Relaxed structures: F-43m GaSb(110) on Fm-3m CaF2(110)

3 cells of GaSb(110) on 4 of CaF2(110), with [1-1-2] along [1-10]; the film is strained by +2.6% and +2.6% in the plane and −1.2% along its normal. The learned potential PET-MAD placed the film on the substrate, for up to three pairs of terminations. DFT then relaxed up to 6 Å on each side of the interface, with the rest of the substrate held and the rest of the film rigid, and the same atoms of each slab alone.

The interface (40 Ca, 80 F, 33 Ga and 33 Sb atoms), relaxed in r2SCAN+rVV10:
186
Lattice="7.6747 0 0 0 10.8537 0 0 0 56" pbc="T T F"
F 0.003 1.426 6.969
F 3.84 1.426 6.969
F 0.003 4 6.977
F 3.841 4 6.977
F 0.003 6.853 6.969
F 3.84 6.853 6.969
F 0.003 9.427 6.977
F 3.841 9.427 6.977
Ca 1.921 2.713 7.157
Ca 5.759 2.713 7.157
Ca 1.921 8.14 7.157
Ca 5.759 8.14 7.157
Ca 0.001 0 8.828
Ca 3.839 0 8.828
Ca 0.001 5.427 8.828
Ca 3.839 5.427 8.828
F 1.921 1.349 8.932
F 5.758 1.349 8.932
F 1.921 4.078 8.933
F 5.758 4.078 8.933
F 1.921 6.775 8.932
F 5.758 6.775 8.932
F 1.921 9.505 8.933
F 5.758 9.505 8.933
F 0.001 1.355 10.815
F 3.839 1.355 10.815
F 0.001 4.071 10.816
F 3.839 4.071 10.816
F 0.001 6.782 10.815
F 3.839 6.782 10.815
F 0.001 9.498 10.816
F 3.839 9.498 10.816
Ca 1.919 2.713 10.851
Ca 5.757 2.713 10.851
Ca 1.919 8.14 10.851
Ca 5.757 8.14 10.851
Ca 0 0 12.745
Ca 3.837 0 12.745
F 1.919 1.357 12.745
F 5.756 1.357 12.745
F 1.919 4.07 12.745
F 5.756 4.07 12.745
Ca 0 5.427 12.745
Ca 3.837 5.427 12.745
F 1.919 6.784 12.745
F 5.756 6.784 12.745
F 1.919 9.497 12.745
F 5.756 9.497 12.745
F 0 1.357 14.664
F 3.837 1.357 14.664
Ca 1.919 2.713 14.664
Ca 5.756 2.713 14.664
F 0 4.07 14.664
F 3.837 4.07 14.664
F 0 6.784 14.664
F 3.837 6.784 14.664
Ca 1.919 8.14 14.664
Ca 5.756 8.14 14.664
F 0 9.497 14.664
F 3.837 9.497 14.664
Ca 0 0 16.582
Ca 3.837 0 16.582
F 1.919 1.357 16.582
F 5.756 1.357 16.582
F 1.919 4.07 16.582
F 5.756 4.07 16.582
Ca 0 5.427 16.582
Ca 3.837 5.427 16.582
F 1.919 6.784 16.582
F 5.756 6.784 16.582
F 1.919 9.497 16.582
F 5.756 9.497 16.582
F 0 1.357 18.501
F 3.837 1.357 18.501
Ca 1.919 2.713 18.501
Ca 5.756 2.713 18.501
F 0 4.07 18.501
F 3.837 4.07 18.501
F 0 6.784 18.501
F 3.837 6.784 18.501
Ca 1.919 8.14 18.501
Ca 5.756 8.14 18.501
F 0 9.497 18.501
F 3.837 9.497 18.501
Ca 0.007 0.025 20.433
Ca 3.831 0.025 20.435
F 1.916 1.354 20.446
F 5.755 1.362 20.405
F 1.924 4.054 20.416
F 5.758 4.078 20.406
Ca 3.851 5.415 20.389
Ca 7.668 5.415 20.375
F 1.929 6.754 20.378
F 5.754 6.796 20.397
F 1.914 9.486 20.382
F 5.763 9.516 20.509
F 7.671 6.819 22.231
Ca 1.928 8.066 22.242
F 3.887 1.432 22.312
F 7.611 1.424 22.317
F 0.016 4.109 22.295
F 3.836 4.119 22.312
F 3.86 6.823 22.274
Ca 1.925 2.728 22.402
Ca 5.751 2.807 22.398
Ca 5.763 8.162 22.393
F 3.646 9.551 22.446
F 0.205 9.548 22.476
F 5.752 9.679 24.039
F 1.896 0.998 24.074
Ca 0.011 5.497 24.096
Ca 3.959 0.139 24.21
Ca 7.523 0.151 24.199
F 1.932 4.213 24.172
F 5.782 4.231 24.207
Ca 3.87 5.514 24.159
F 5.817 6.815 24.185
F 1.889 6.891 24.187
F 5.75 1.48 24.326
F 3.278 9.911 26.029
Sb 1.469 2.972 27.251
Sb 3.99 6.596 27.312
Sb 6.62 10.225 27.322
Ga 4.104 9.267 27.606
Ga 6.825 1.92 27.984
Ga 1.696 5.508 28.011
Ga 2.604 2.134 29.54
Ga 5.169 5.781 29.539
Sb 5.128 3.096 29.6
Sb 0.013 6.728 29.598
Ga 0.118 9.426 29.552
Sb 2.65 10.303 29.574
Ga 6.492 2.145 31.71
Sb 1.358 3.069 31.699
Ga 1.379 5.769 31.707
Sb 3.918 6.696 31.701
Ga 3.941 9.396 31.707
Sb 6.484 10.302 31.7
Ga 2.663 2.155 33.836
Sb 5.196 3.075 33.836
Ga 5.221 5.772 33.836
Sb 0.08 6.693 33.836
Ga 0.104 9.39 33.836
Sb 2.638 10.311 33.836
Ga 6.5 2.155 35.969
Sb 1.359 3.075 35.969
Ga 1.383 5.772 35.969
Sb 3.917 6.693 35.969
Ga 3.942 9.39 35.969
Sb 6.475 10.311 35.969
Ga 2.663 2.155 38.102
Sb 5.196 3.075 38.102
Ga 5.221 5.772 38.102
Sb 0.08 6.693 38.102
Ga 0.104 9.39 38.102
Sb 2.638 10.311 38.102
Ga 6.5 2.155 40.235
Sb 1.359 3.075 40.235
Ga 1.383 5.772 40.235
Sb 3.917 6.693 40.235
Ga 3.942 9.39 40.235
Sb 6.475 10.311 40.235
Ga 2.663 2.155 42.368
Sb 5.196 3.075 42.368
Ga 5.221 5.772 42.368
Sb 0.08 6.693 42.368
Ga 0.104 9.39 42.368
Sb 2.638 10.311 42.368
Ga 6.508 2.151 44.496
Sb 1.374 3.067 44.512
Ga 1.391 5.769 44.496
Sb 3.932 6.685 44.512
Ga 3.95 9.387 44.496
Sb 6.49 10.303 44.512
Sb 5.174 3.093 46.618
Sb 0.058 6.711 46.618
Sb 2.616 10.329 46.618
Ga 2.643 2.171 46.706
Ga 5.201 5.788 46.706
Ga 0.085 9.406 46.706
Ga 6.859 1.886 48.238
Ga 1.742 5.504 48.238
Ga 4.301 9.122 48.238
Sb 1.502 2.963 48.988
Sb 4.06 6.581 48.988
Sb 6.618 10.198 48.988

The strained slab of F-43m GaSb(110) alone (33 Ga and 33 Sb atoms), relaxed in r2SCAN+rVV10:
66
Lattice="7.6747 0 0 0 10.8537 0 0 0 35.84" pbc="T T F"
Sb 1.514 2.984 7.053
Sb 4.073 6.602 7.053
Sb 6.63 10.22 7.054
Ga 6.875 1.907 7.796
Ga 1.759 5.525 7.796
Ga 4.316 9.142 7.796
Ga 2.651 2.182 9.334
Ga 5.209 5.8 9.334
Ga 0.093 9.418 9.334
Sb 5.183 3.107 9.411
Sb 0.066 6.725 9.411
Sb 2.624 10.343 9.411
Ga 6.523 2.162 11.53
Sb 1.392 3.08 11.511
Ga 1.407 5.78 11.53
Sb 3.95 6.697 11.511
Ga 3.965 9.398 11.53
Sb 6.508 10.316 11.511
Ga 2.682 2.165 13.654
Sb 5.216 3.086 13.654
Ga 5.24 5.783 13.654
Sb 0.099 6.704 13.654
Ga 0.124 9.401 13.654
Sb 2.657 10.322 13.654
Ga 6.519 2.165 15.787
Sb 1.378 3.086 15.787
Ga 1.403 5.783 15.787
Sb 3.936 6.704 15.787
Ga 3.961 9.401 15.787
Sb 6.495 10.322 15.787
Ga 2.682 2.165 17.92
Sb 5.216 3.086 17.92
Ga 5.24 5.783 17.92
Sb 0.099 6.704 17.92
Ga 0.124 9.401 17.92
Sb 2.657 10.322 17.92
Ga 6.519 2.165 20.053
Sb 1.378 3.086 20.053
Ga 1.403 5.783 20.053
Sb 3.936 6.704 20.053
Ga 3.961 9.401 20.053
Sb 6.495 10.322 20.053
Ga 2.682 2.165 22.186
Sb 5.216 3.086 22.186
Ga 5.24 5.783 22.186
Sb 0.099 6.704 22.186
Ga 0.124 9.401 22.186
Sb 2.657 10.322 22.186
Ga 6.527 2.162 24.314
Sb 1.393 3.078 24.33
Ga 1.411 5.779 24.314
Sb 3.951 6.696 24.33
Ga 3.969 9.397 24.314
Sb 6.51 10.314 24.33
Sb 5.194 3.104 26.436
Sb 0.077 6.722 26.436
Sb 2.636 10.34 26.436
Ga 2.662 2.181 26.524
Ga 5.22 5.799 26.524
Ga 0.104 9.417 26.524
Ga 6.878 1.897 28.056
Ga 1.762 5.515 28.056
Ga 4.32 9.133 28.056
Sb 1.521 2.974 28.806
Sb 4.079 6.591 28.806
Sb 6.637 10.209 28.806
